Relaxed structures from a DFT study of N on O's site in ZnO (P63mc)

They can include metastable forms and reference structures, such as a clean host or a free molecule. Learned potentials proposed many of the starting structures, and made any amorphous part.

A periodic cell (NO149Zn150, charge -1), relaxed in DD-r2SCAN (23.1% exact exchange):
300
Lattice="16.1289 0 0 -8.0644 13.968 0 0 0 15.5288" pbc="T T T"
Zn 8.067 4.658 -0.001
Zn 11.286 4.658 -0.001
Zn 9.677 7.446 -0.001
O -0.029 1.879 1.992
O 3.253 1.879 1.992
O 6.466 1.867 1.972
O 9.677 1.865 1.971
O 12.887 1.867 1.972
O -1.625 4.667 1.972
O 1.612 4.663 1.962
O 4.849 4.667 1.972
O 8.068 4.658 1.972
O 11.286 4.658 1.972
O -3.228 7.449 1.971
O 6.453 7.449 1.971
O 9.677 7.445 1.972
O -0.002 7.453 1.967
O 3.226 7.453 1.967
O -4.835 10.228 1.972
O -1.611 10.241 1.967
O 1.612 10.243 1.969
O 4.836 10.241 1.967
O 8.06 10.228 1.972
O -6.452 13.004 1.992
O -3.22 13.033 1.962
O 0.003 13.036 1.967
O 3.222 13.036 1.967
O 6.445 13.033 1.962
Zn 1.612 0.931 2.503
Zn 4.844 0.931 2.57
Zn 8.067 0.929 2.585
Zn 11.286 0.929 2.585
Zn 14.509 0.931 2.57
Zn -0.003 3.73 2.57
Zn 3.228 3.73 2.57
Zn 6.452 3.725 2.584
Zn 9.677 3.724 2.588
Zn 12.902 3.725 2.584
Zn -1.613 6.523 2.585
Zn 1.612 6.518 2.576
Zn 4.837 6.523 2.585
Zn 8.063 6.519 2.588
Zn 11.29 6.519 2.588
Zn -3.222 9.31 2.585
Zn 0 9.312 2.584
Zn 3.225 9.312 2.584
Zn 6.447 9.31 2.585
Zn 9.677 9.311 2.584
Zn -4.836 12.101 2.57
Zn -1.614 12.106 2.576
Zn 1.612 12.105 2.584
Zn 4.838 12.106 2.576
Zn 8.06 12.101 2.57
O 1.612 0.931 4.514
O 4.85 0.928 4.55
O 14.504 0.928 4.55
O -0.003 3.737 4.55
O 3.228 3.737 4.55
O -4.831 12.097 4.55
O 8.055 12.098 4.55
O 8.068 0.929 4.558
O 11.285 0.929 4.558
O 6.455 3.727 4.557
O 9.677 3.725 4.561
O 12.898 3.727 4.557
O -1.614 6.523 4.558
O 1.612 6.526 4.55
O 4.838 6.523 4.558
O 8.064 6.519 4.561
O 11.29 6.518 4.561
O -3.222 9.309 4.558
O 0.001 9.313 4.557
O 3.224 9.313 4.557
O 6.447 9.309 4.558
O 9.677 9.307 4.557
O -1.607 12.102 4.55
O 1.612 12.104 4.557
O 4.832 12.102 4.55
Zn 0.003 1.86 5.127
Zn 3.221 1.86 5.127
Zn -6.452 13.042 5.127
Zn 6.452 1.863 5.167
Zn 9.677 1.862 5.176
Zn 12.901 1.863 5.167
Zn -1.614 4.657 5.167
Zn 1.612 4.659 5.158
Zn 4.839 4.657 5.167
Zn 8.064 4.656 5.176
Zn 11.289 4.656 5.176
Zn -3.226 7.45 5.176
Zn 6.451 7.45 5.177
Zn 9.677 7.449 5.176
Zn 0 7.45 5.173
Zn 3.224 7.45 5.173
Zn -4.839 10.242 5.167
Zn -1.613 10.244 5.173
Zn 1.612 10.243 5.174
Zn 4.837 10.244 5.173
Zn 8.063 10.242 5.167
Zn -3.224 13.036 5.158
Zn -0.001 13.036 5.173
Zn 3.225 13.036 5.173
Zn 6.448 13.036 5.158
O -0.004 1.865 7.107
O 3.229 1.865 7.107
O 6.456 1.865 7.138
O 9.677 1.862 7.148
O 12.898 1.865 7.138
O -1.618 4.659 7.138
O 1.612 4.661 7.13
O 4.842 4.659 7.138
O 8.065 4.657 7.147
O 11.288 4.657 7.147
O -3.226 7.45 7.148
O 6.451 7.45 7.148
O 9.677 7.448 7.147
O 0 7.451 7.145
O 3.225 7.451 7.145
O -4.839 10.238 7.138
O -1.612 10.243 7.145
O 1.612 10.243 7.147
O 4.837 10.243 7.145
O 8.063 10.238 7.138
O -6.452 13.033 7.107
O -3.222 13.034 7.13
O 0 13.036 7.145
O 3.224 13.036 7.145
O 6.446 13.034 7.13
Zn 1.612 0.931 7.713
Zn 4.834 0.932 7.738
Zn 14.519 0.932 7.738
Zn 0.001 3.721 7.738
Zn 3.224 3.721 7.738
Zn -4.842 12.109 7.738
Zn 8.066 12.109 7.738
Zn 8.062 0.931 7.763
Zn 11.292 0.931 7.763
Zn 6.449 3.724 7.76
Zn 9.677 3.724 7.765
Zn 12.904 3.724 7.76
Zn -1.612 6.517 7.763
Zn 1.612 6.515 7.762
Zn 4.837 6.517 7.763
Zn 8.063 6.519 7.765
Zn 11.29 6.519 7.765
Zn -3.227 9.314 7.763
Zn -0.001 9.312 7.765
Zn 3.226 9.312 7.765
Zn 6.452 9.314 7.763
Zn 9.677 9.314 7.76
Zn -1.616 12.107 7.762
Zn 1.612 12.106 7.765
Zn 4.841 12.107 7.762
O 1.612 0.931 9.676
O 4.841 0.928 9.705
O 8.063 0.931 9.733
O 11.29 0.931 9.733
O 14.512 0.928 9.705
O 0.001 3.729 9.705
O 3.224 3.729 9.705
O 6.45 3.724 9.73
O 9.677 3.725 9.735
O 12.903 3.724 9.73
O -1.613 6.518 9.733
O 1.612 6.517 9.732
O 4.838 6.518 9.733
O 8.064 6.518 9.735
O 11.289 6.518 9.735
O -3.227 9.313 9.733
O -0.001 9.312 9.735
O 3.225 9.312 9.735
O 6.451 9.313 9.733
O 9.677 9.313 9.73
O -4.835 12.105 9.705
O -1.615 12.106 9.732
O 1.612 12.106 9.735
O 4.839 12.106 9.732
O 8.06 12.105 9.705
Zn 0.007 1.858 10.32
Zn 3.217 1.858 10.32
Zn 6.441 1.859 10.348
Zn 12.912 1.859 10.348
Zn -1.605 4.649 10.348
Zn 1.612 4.646 10.347
Zn 4.83 4.65 10.348
Zn -4.841 10.254 10.348
Zn 8.065 10.254 10.348
Zn -6.452 13.046 10.32
Zn -3.235 13.042 10.347
Zn 6.46 13.042 10.347
Zn 9.677 1.861 10.352
Zn 8.061 4.654 10.352
Zn 11.293 4.654 10.352
Zn 0 7.447 10.353
Zn 3.224 7.447 10.353
Zn -3.225 7.451 10.352
Zn 6.45 7.451 10.352
Zn 9.677 7.453 10.352
Zn -1.616 10.246 10.353
Zn 1.612 10.243 10.354
Zn 4.84 10.246 10.353
Zn -0.004 13.038 10.353
Zn 3.228 13.038 10.353
O -0.011 1.868 12.264
O 3.235 1.868 12.264
O 6.449 1.861 12.315
O 9.677 1.861 12.321
O 12.904 1.861 12.315
O -1.611 4.655 12.315
O 1.612 4.651 12.314
O 4.836 4.655 12.315
O 8.063 4.656 12.321
O 11.29 4.656 12.321
O 0.001 7.449 12.322
O 3.223 7.449 12.322
O -3.225 7.45 12.321
O 6.45 7.451 12.321
O 9.677 7.45 12.321
O -4.839 10.246 12.315
O -1.613 10.245 12.322
O 1.612 10.243 12.323
O 4.837 10.245 12.322
O 8.063 10.246 12.315
O -6.452 13.025 12.264
O -3.231 13.04 12.314
O -0.002 13.035 12.322
O 3.226 13.036 12.322
O 6.456 13.04 12.314
Zn 4.813 0.941 12.944
Zn 8.057 0.933 12.938
Zn 11.296 0.933 12.938
Zn 14.54 0.941 12.944
Zn 0.004 3.699 12.944
Zn 3.221 3.699 12.944
Zn 6.444 3.721 12.936
Zn 9.677 3.724 12.938
Zn 12.909 3.721 12.936
Zn -1.612 6.512 12.938
Zn 1.612 6.505 12.94
Zn 4.836 6.512 12.938
Zn 8.063 6.519 12.938
Zn 11.291 6.519 12.938
Zn -3.231 9.317 12.938
Zn -0.002 9.311 12.941
Zn 3.227 9.311 12.941
Zn 6.455 9.317 12.938
Zn 9.677 9.32 12.936
Zn -4.86 12.122 12.944
Zn -1.625 12.113 12.94
Zn 1.612 12.108 12.941
Zn 4.85 12.113 12.94
Zn 8.084 12.122 12.944
Zn 1.612 0.931 13.002
N 1.612 0.931 14.913
O 4.875 0.941 14.906
O 8.073 0.932 14.908
O 11.281 0.932 14.908
O 14.479 0.941 14.906
O 6.464 3.732 14.907
O 9.677 3.726 14.909
O 12.89 3.732 14.907
O -0.027 3.752 14.906
O 3.252 3.752 14.906
O -1.619 6.526 14.908
O 1.612 6.516 14.91
O 4.843 6.526 14.908
O 8.065 6.518 14.909
O 11.288 6.518 14.909
O -3.223 9.304 14.908
O -0.001 9.312 14.911
O 3.225 9.312 14.911
O 6.447 9.304 14.908
O 9.677 9.298 14.907
O -4.829 12.069 14.906
O -1.616 12.107 14.91
O 1.612 12.106 14.911
O 4.84 12.107 14.91
O 8.053 12.069 14.906
Zn 0.047 1.835 15.503
Zn 3.177 1.835 15.503
Zn 6.457 1.869 15.526
Zn 9.677 1.864 15.527
Zn 12.896 1.869 15.526
Zn 1.612 4.629 15.51
Zn -1.622 4.659 15.526
Zn 4.847 4.659 15.526
Zn -3.228 7.449 15.527
Zn 0 7.444 15.522
Zn 3.224 7.444 15.522
Zn 6.452 7.449 15.527
Zn -4.841 10.235 15.526
Zn -1.618 10.247 15.522
Zn 1.612 10.243 15.525
Zn 4.842 10.247 15.522
Zn 8.066 10.235 15.526
Zn -0.006 13.039 15.522
Zn 3.23 13.039 15.522
Zn -6.452 13.092 15.503
Zn -3.25 13.051 15.51
Zn 6.475 13.051 15.51

A periodic cell (NO149Zn150, net moment 1 μB), relaxed in r2SCAN:
300
Lattice="16.1778 0 0 -8.0889 14.0103 0 0 0 15.6339" pbc="T T T"
Zn 6.497 1.875 0.002
Zn 9.706 1.872 0
Zn 12.915 1.875 0.002
Zn 8.091 4.678 -0.002
Zn 11.32 4.678 -0.002
Zn 9.706 7.479 0.002
Zn -4.855 10.281 0.005
Zn -1.614 10.267 0
Zn 4.848 10.267 0
Zn 8.089 10.281 0.005
Zn -6.472 13.115 0.065
O -0.009 1.856 1.957
O 3.243 1.856 1.957
O 6.476 1.867 1.979
O 9.706 1.869 1.978
O 12.935 1.867 1.979
O -1.62 4.665 1.973
O 1.617 4.658 1.967
O 4.854 4.665 1.973
O 8.09 4.672 1.977
O 11.322 4.672 1.977
O -3.234 7.468 1.976
O 0.001 7.465 1.974
O 3.233 7.465 1.974
O 6.468 7.468 1.976
O 9.706 7.474 1.98
O -4.85 10.267 1.982
O -1.616 10.268 1.978
O 1.617 10.268 1.977
O 4.85 10.268 1.978
O 8.085 10.267 1.982
O -6.472 13.048 2.033
O -3.232 13.07 1.977
O 0.001 13.073 1.975
O 3.233 13.073 1.975
O 6.466 13.07 1.977
Zn 1.617 0.932 2.591
Zn 4.858 0.929 2.599
Zn 8.092 0.929 2.606
Zn 11.32 0.929 2.606
Zn 14.554 0.929 2.599
Zn -0.002 3.722 2.588
Zn 3.236 3.722 2.587
Zn 6.473 3.736 2.603
Zn 9.706 3.737 2.605
Zn 12.939 3.736 2.603
Zn -1.617 6.532 2.602
Zn 1.617 6.525 2.598
Zn 4.851 6.532 2.602
Zn 8.088 6.539 2.606
Zn 11.324 6.539 2.606
Zn -3.233 9.334 2.608
Zn 0.001 9.332 2.605
Zn 3.233 9.332 2.605
Zn 6.467 9.334 2.608
Zn 9.706 9.341 2.611
Zn -4.839 12.13 2.622
Zn -1.614 12.137 2.604
Zn 1.617 12.136 2.603
Zn 4.848 12.137 2.604
Zn 8.073 12.13 2.622
O 1.617 0.934 4.573
O 4.855 0.931 4.578
O 8.09 0.931 4.583
O 11.322 0.931 4.583
O 14.557 0.931 4.578
O -0.002 3.731 4.568
O 3.236 3.731 4.568
O 6.472 3.736 4.581
O 9.706 3.736 4.583
O 12.94 3.736 4.581
O -1.618 6.536 4.58
O 1.617 6.534 4.576
O 4.853 6.536 4.58
O 8.088 6.539 4.584
O 11.324 6.539 4.584
O -3.236 9.338 4.586
O 0 9.336 4.583
O 3.235 9.336 4.583
O 6.47 9.338 4.586
O 9.706 9.341 4.589
O -4.848 12.137 4.598
O -1.616 12.139 4.583
O 1.617 12.138 4.582
O 4.85 12.139 4.583
O 8.082 12.137 4.598
Zn -0.002 1.865 5.201
Zn 3.236 1.865 5.201
Zn 6.472 1.867 5.206
Zn 9.706 1.868 5.21
Zn 12.94 1.867 5.206
Zn -1.617 4.667 5.203
Zn 1.617 4.663 5.196
Zn 4.851 4.667 5.203
Zn 8.088 4.671 5.21
Zn 11.324 4.671 5.21
Zn -3.234 7.47 5.212
Zn 0.001 7.467 5.208
Zn 3.233 7.467 5.208
Zn 6.469 7.47 5.212
Zn 9.706 7.472 5.214
Zn -4.852 10.269 5.221
Zn -1.617 10.271 5.212
Zn 1.617 10.27 5.21
Zn 4.851 10.271 5.212
Zn 8.087 10.27 5.221
Zn -6.472 13.075 5.202
Zn -3.231 13.075 5.214
Zn 0.001 13.073 5.211
Zn 3.233 13.073 5.211
Zn 6.465 13.075 5.214
O -0.003 1.87 7.18
O 3.238 1.87 7.18
O 6.473 1.87 7.184
O 9.706 1.87 7.187
O 12.939 1.87 7.184
O -1.62 4.672 7.181
O 1.617 4.67 7.175
O 4.854 4.672 7.181
O 8.089 4.673 7.188
O 11.323 4.673 7.188
O -3.236 7.474 7.191
O 0 7.47 7.187
O 3.234 7.471 7.187
O 6.47 7.474 7.191
O 9.706 7.476 7.192
O -4.854 10.276 7.199
O -1.618 10.273 7.191
O 1.617 10.273 7.189
O 4.852 10.273 7.191
O 8.088 10.276 7.199
O -6.472 13.077 7.183
O -3.235 13.075 7.191
O 0 13.075 7.189
O 3.235 13.075 7.189
O 6.469 13.075 7.191
Zn 1.617 0.936 7.801
Zn 4.855 0.935 7.808
Zn 8.089 0.934 7.813
Zn 11.323 0.934 7.813
Zn 14.557 0.935 7.808
Zn -0.001 3.739 7.804
Zn 3.235 3.739 7.804
Zn 6.47 3.738 7.812
Zn 9.706 3.737 7.815
Zn 12.942 3.738 7.812
Zn -1.619 6.538 7.815
Zn 1.617 6.535 7.814
Zn 4.853 6.538 7.815
Zn 8.088 6.54 7.818
Zn 11.324 6.54 7.818
Zn -3.236 9.341 7.822
Zn 0 9.338 7.816
Zn 3.234 9.338 7.816
Zn 6.47 9.341 7.822
Zn 9.706 9.342 7.825
Zn -4.856 12.147 7.82
Zn -1.618 12.142 7.819
Zn 1.617 12.141 7.817
Zn 4.852 12.141 7.819
Zn 8.091 12.147 7.82
O 1.617 0.944 9.778
O 4.859 0.934 9.785
O 8.09 0.934 9.791
O 11.322 0.934 9.791
O 14.553 0.934 9.785
O -0.002 3.747 9.781
O 3.236 3.747 9.781
O 6.471 3.74 9.79
O 9.706 3.739 9.793
O 12.941 3.74 9.79
O -1.621 6.542 9.794
O 1.617 6.538 9.793
O 4.855 6.542 9.794
O 8.089 6.543 9.796
O 11.323 6.543 9.796
O -3.24 9.347 9.801
O -0.001 9.34 9.795
O 3.236 9.34 9.795
O 6.474 9.347 9.801
O 9.706 9.348 9.804
O -1.62 12.143 9.797
O 1.617 12.142 9.795
O 4.854 12.143 9.797
O -4.861 12.154 9.801
O 8.095 12.154 9.801
Zn -0.005 1.875 10.396
Zn 3.24 1.875 10.396
Zn 6.473 1.871 10.415
Zn 9.706 1.87 10.419
Zn 12.939 1.871 10.415
Zn -1.619 4.673 10.42
Zn 1.617 4.669 10.421
Zn 4.853 4.673 10.42
Zn 8.089 4.674 10.42
Zn 11.323 4.674 10.42
Zn -3.237 7.477 10.423
Zn 0 7.471 10.421
Zn 3.234 7.471 10.421
Zn 6.471 7.477 10.423
Zn 9.706 7.478 10.424
Zn -4.855 10.286 10.429
Zn -1.617 10.275 10.424
Zn 1.617 10.274 10.422
Zn 4.852 10.275 10.424
Zn 8.089 10.286 10.429
Zn -6.472 13.099 10.431
Zn -3.237 13.08 10.424
Zn 0 13.078 10.421
Zn 3.234 13.078 10.421
Zn 6.471 13.08 10.424
O -0.018 1.879 12.363
O 3.253 1.879 12.363
O 6.479 1.873 12.392
O 9.706 1.872 12.396
O 12.933 1.873 12.392
O -1.622 4.675 12.399
O 1.617 4.663 12.401
O 4.856 4.675 12.399
O 8.09 4.678 12.398
O 11.322 4.678 12.398
O -3.238 7.482 12.403
O 0 7.469 12.4
O 3.234 7.469 12.4
O 6.472 7.482 12.403
O 9.706 7.484 12.403
O -4.858 10.297 12.41
O -1.618 10.274 12.402
O 1.617 10.272 12.4
O 4.852 10.274 12.402
O 8.092 10.297 12.41
O -6.472 13.126 12.414
O -3.239 13.078 12.403
O -0.001 13.076 12.399
O 3.235 13.076 12.399
O 6.473 13.078 12.403
Zn 4.857 0.941 13.015
Zn 8.091 0.935 13.025
Zn 11.321 0.935 13.025
Zn 14.555 0.941 13.015
Zn 1.617 0.997 13.048
Zn -0.007 3.732 13.024
Zn 3.241 3.732 13.024
Zn 6.474 3.739 13.023
Zn 9.706 3.739 13.025
Zn 12.938 3.739 13.023
Zn -1.622 6.542 13.026
Zn 1.617 6.532 13.026
Zn 4.856 6.542 13.026
Zn 8.09 6.544 13.027
Zn 11.322 6.544 13.027
Zn -0.001 9.338 13.027
Zn 3.235 9.338 13.027
Zn -3.241 9.351 13.028
Zn 6.476 9.351 13.028
Zn 9.706 9.35 13.031
Zn -1.62 12.144 13.027
Zn 1.617 12.141 13.026
Zn 4.854 12.144 13.027
Zn -4.866 12.165 13.044
Zn 8.1 12.165 13.044
N 1.617 0.932 15.003
O 4.906 0.926 14.995
O 8.101 0.928 15.002
O 11.311 0.928 15.002
O 14.505 0.926 14.995
O -0.011 3.704 15.007
O 3.245 3.704 15.007
O 6.478 3.74 15.002
O 9.706 3.739 15.004
O 12.933 3.74 15.002
O -1.619 6.53 15.005
O 1.617 6.512 15.005
O 4.853 6.53 15.005
O 8.09 6.545 15.006
O 11.322 6.545 15.006
O -3.24 9.343 15.008
O 0.001 9.328 15.006
O 3.234 9.328 15.006
O 6.474 9.343 15.008
O 9.706 9.348 15.01
O -1.616 12.133 15.006
O 1.617 12.133 15.005
O 4.85 12.133 15.006
O -4.869 12.155 15.024
O 8.103 12.155 15.024
Zn -0.022 1.804 15.595
Zn 3.257 1.804 15.595
Zn 1.617 4.634 15.622
Zn -1.619 4.66 15.629
Zn 4.853 4.66 15.629
Zn -3.234 7.473 15.632
Zn 0.004 7.458 15.63
Zn 3.23 7.458 15.63
Zn 6.468 7.473 15.632
Zn 1.617 10.266 15.632
Zn -3.231 13.073 15.63
Zn 0.001 13.072 15.63
Zn 3.233 13.072 15.63
Zn 6.465 13.073 15.63

A periodic cell (NO149Zn150, charge -1), relaxed in r2SCAN:
300
Lattice="16.1778 0 0 -8.0889 14.0103 0 0 0 15.6339" pbc="T T T"
Zn 6.477 1.874 0
Zn 9.706 1.87 0.001
Zn 12.935 1.874 0
Zn -1.627 4.673 0
Zn 4.861 4.673 0
Zn 8.092 4.672 0.002
Zn 11.32 4.672 0.002
Zn -3.238 7.471 0.001
Zn 6.472 7.471 0.001
Zn 9.706 7.468 0.002
Zn -4.856 10.266 0
Zn 1.617 10.274 -0.001
Zn 8.09 10.266 0
O -0.027 1.884 1.998
O 3.261 1.884 1.998
O 6.485 1.872 1.981
O 9.706 1.87 1.981
O 12.927 1.872 1.982
O -1.629 4.681 1.981
O 1.617 4.677 1.971
O 4.863 4.681 1.981
O 8.092 4.672 1.982
O 11.32 4.672 1.982
O -3.238 7.471 1.981
O -0.002 7.476 1.977
O 3.236 7.476 1.977
O 6.472 7.471 1.981
O 9.706 7.468 1.982
O -4.85 10.26 1.981
O -1.616 10.272 1.977
O 1.617 10.274 1.979
O 4.85 10.272 1.977
O 8.084 10.26 1.982
O -6.472 13.046 1.998
O -3.23 13.073 1.971
O 0.003 13.076 1.977
O 3.232 13.076 1.977
O 6.465 13.073 1.971
Zn 1.617 0.934 2.529
Zn 4.858 0.934 2.59
Zn 8.091 0.931 2.606
Zn 11.321 0.931 2.606
Zn 14.554 0.934 2.59
Zn -0.003 3.741 2.59
Zn 3.237 3.741 2.59
Zn 6.471 3.737 2.604
Zn 9.706 3.736 2.609
Zn 12.941 3.737 2.604
Zn -1.618 6.542 2.606
Zn 1.617 6.537 2.596
Zn 4.852 6.542 2.606
Zn 8.088 6.539 2.609
Zn 11.324 6.539 2.609
Zn -3.232 9.339 2.606
Zn 0 9.341 2.604
Zn 3.234 9.341 2.604
Zn 6.466 9.339 2.606
Zn 9.706 9.34 2.604
Zn -4.851 12.138 2.59
Zn -1.619 12.143 2.596
Zn 1.617 12.142 2.604
Zn 4.853 12.143 2.596
Zn 8.085 12.138 2.59
O 1.617 0.934 4.543
O 4.864 0.931 4.577
O 8.092 0.932 4.586
O 11.32 0.932 4.586
O 14.549 0.931 4.577
O -0.003 3.747 4.577
O 3.237 3.747 4.577
O 6.474 3.738 4.584
O 9.706 3.736 4.588
O 12.938 3.738 4.584
O -1.619 6.543 4.586
O 1.617 6.545 4.578
O 4.853 6.543 4.586
O 8.088 6.538 4.588
O 11.324 6.538 4.588
O -3.232 9.338 4.586
O 0 9.341 4.585
O 3.234 9.341 4.585
O 6.467 9.338 4.586
O 9.706 9.336 4.585
O -4.846 12.135 4.577
O -1.612 12.139 4.578
O 1.617 12.141 4.585
O 4.847 12.139 4.578
O 8.08 12.135 4.577
Zn 0.003 1.866 5.167
Zn 3.231 1.866 5.167
Zn 6.472 1.868 5.205
Zn 9.706 1.868 5.215
Zn 12.94 1.868 5.205
Zn -1.619 4.671 5.205
Zn 1.617 4.673 5.196
Zn 4.853 4.671 5.205
Zn 8.088 4.67 5.214
Zn 11.324 4.67 5.215
Zn -3.236 7.472 5.215
Zn 0.001 7.473 5.211
Zn 3.234 7.473 5.211
Zn 6.47 7.472 5.215
Zn 9.706 7.472 5.215
Zn -4.854 10.273 5.205
Zn -1.618 10.275 5.211
Zn 1.617 10.274 5.212
Zn 4.852 10.275 5.211
Zn 8.088 10.273 5.205
Zn -6.472 13.081 5.167
Zn -3.234 13.075 5.196
Zn -0.001 13.075 5.211
Zn 3.235 13.075 5.211
Zn 6.468 13.075 5.196
O -0.004 1.87 7.153
O 3.239 1.87 7.153
O 6.475 1.87 7.183
O 9.706 1.868 7.193
O 12.937 1.87 7.183
O -1.623 4.673 7.183
O 1.617 4.675 7.175
O 4.857 4.673 7.183
O 8.089 4.671 7.193
O 11.323 4.671 7.193
O -3.236 7.472 7.193
O 0 7.473 7.19
O 3.234 7.473 7.19
O 6.47 7.472 7.193
O 9.706 7.471 7.193
O -4.853 10.269 7.183
O -1.617 10.274 7.19
O 1.617 10.274 7.192
O 4.852 10.274 7.19
O 8.088 10.269 7.183
O -6.472 13.072 7.153
O -3.232 13.074 7.175
O 0 13.075 7.19
O 3.234 13.075 7.19
O 6.466 13.074 7.175
Zn 1.617 0.934 7.769
Zn 4.849 0.935 7.794
Zn 8.086 0.934 7.819
Zn 11.326 0.934 7.819
Zn 14.563 0.935 7.794
Zn 0.001 3.733 7.794
Zn 3.233 3.733 7.794
Zn 6.469 3.735 7.816
Zn 9.706 3.736 7.821
Zn 12.943 3.735 7.816
Zn -1.617 6.537 7.819
Zn 1.617 6.535 7.818
Zn 4.851 6.537 7.819
Zn 8.088 6.539 7.821
Zn 11.324 6.539 7.821
Zn -3.237 9.342 7.819
Zn -0.001 9.34 7.82
Zn 3.235 9.34 7.82
Zn 6.471 9.342 7.819
Zn 9.706 9.342 7.816
Zn -4.856 12.145 7.794
Zn -1.621 12.144 7.818
Zn 1.617 12.143 7.82
Zn 4.856 12.144 7.818
Zn 8.09 12.146 7.794
O 1.617 0.934 9.739
O 4.856 0.931 9.768
O 8.088 0.934 9.795
O 11.324 0.934 9.795
O 14.556 0.931 9.768
O 0.001 3.741 9.768
O 3.234 3.741 9.768
O 6.469 3.736 9.793
O 9.706 3.736 9.798
O 12.943 3.735 9.793
O -1.618 6.538 9.795
O 1.617 6.537 9.795
O 4.852 6.538 9.795
O 8.088 6.538 9.798
O 11.324 6.538 9.798
O -3.237 9.341 9.795
O -0.001 9.34 9.798
O 3.235 9.34 9.798
O 6.471 9.341 9.796
O 9.706 9.342 9.793
O -4.85 12.141 9.768
O -1.62 12.143 9.795
O 1.617 12.143 9.798
O 4.854 12.143 9.795
O 8.084 12.141 9.768
Zn 0.007 1.864 10.393
Zn 3.228 1.864 10.393
Zn 6.461 1.864 10.422
Zn 9.706 1.867 10.425
Zn 12.951 1.864 10.422
Zn -1.61 4.664 10.422
Zn 1.617 4.66 10.421
Zn 4.844 4.664 10.422
Zn 8.085 4.668 10.425
Zn 11.327 4.668 10.425
Zn -3.235 7.473 10.425
Zn 0 7.469 10.426
Zn 3.234 7.469 10.426
Zn 6.469 7.473 10.425
Zn 9.706 7.476 10.425
Zn -4.856 10.285 10.422
Zn -1.621 10.277 10.426
Zn 1.617 10.274 10.427
Zn 4.855 10.277 10.426
Zn 8.09 10.285 10.422
Zn -6.472 13.085 10.393
Zn -3.245 13.081 10.421
Zn -0.004 13.077 10.426
Zn 3.238 13.077 10.426
Zn 6.479 13.081 10.421
O -0.009 1.873 12.344
O 3.243 1.873 12.344
O -6.472 13.067 12.344
O 6.468 1.866 12.396
O 9.706 1.866 12.402
O 12.944 1.866 12.396
O -1.616 4.669 12.396
O 1.617 4.664 12.395
O 4.85 4.669 12.396
O 8.088 4.67 12.402
O 11.324 4.67 12.402
O -3.235 7.473 12.402
O 0.001 7.472 12.403
O 3.233 7.472 12.403
O 6.469 7.473 12.402
O 9.706 7.473 12.402
O -4.854 10.277 12.396
O -1.618 10.276 12.403
O 1.617 10.274 12.404
O 4.852 10.276 12.403
O 8.088 10.277 12.396
O -3.242 13.08 12.395
O -0.002 13.075 12.403
O 3.236 13.075 12.403
O 6.476 13.08 12.395
Zn 4.827 0.944 13.035
Zn 8.082 0.936 13.029
Zn 11.33 0.936 13.029
Zn 14.585 0.944 13.035
Zn 0.004 3.709 13.035
Zn 3.231 3.709 13.035
Zn 6.464 3.732 13.027
Zn 9.706 3.735 13.029
Zn 12.948 3.732 13.027
Zn -1.617 6.532 13.029
Zn 1.617 6.524 13.031
Zn 4.851 6.532 13.029
Zn 8.087 6.539 13.029
Zn 11.325 6.539 13.029
Zn -3.241 9.345 13.029
Zn -0.002 9.339 13.031
Zn 3.237 9.339 13.031
Zn 6.475 9.345 13.029
Zn 9.706 9.348 13.027
Zn -1.631 12.149 13.031
Zn 1.617 12.144 13.031
Zn 4.865 12.149 13.031
Zn -4.875 12.16 13.035
Zn 8.11 12.16 13.035
Zn 1.617 0.934 13.093
N 1.617 0.934 15.006
O 4.887 0.945 15.005
O 8.097 0.935 15.006
O 11.315 0.935 15.006
O 14.525 0.945 15.005
O 6.483 3.743 15.005
O 9.706 3.737 15.007
O 12.929 3.743 15.005
O -0.027 3.761 15.005
O 3.261 3.761 15.005
O -1.623 6.546 15.006
O 1.617 6.535 15.008
O 4.858 6.546 15.006
O 8.089 6.538 15.007
O 11.323 6.538 15.007
O -3.232 9.332 15.006
O -0.001 9.34 15.009
O 3.235 9.34 15.009
O 6.467 9.332 15.006
O 9.706 9.326 15.005
O -4.846 12.107 15.005
O -1.621 12.144 15.008
O 1.617 12.143 15.009
O 4.856 12.144 15.008
O 8.08 12.107 15.005
Zn 0.051 1.838 15.609
Zn 3.183 1.838 15.609
Zn 1.617 4.642 15.617
Zn 0.001 7.467 15.63
Zn 3.234 7.467 15.63
Zn -1.623 10.278 15.63
Zn 4.857 10.278 15.63
Zn -6.472 13.137 15.609
Zn -3.261 13.091 15.617
Zn -0.006 13.078 15.63
Zn 3.24 13.078 15.63
Zn 6.495 13.091 15.617
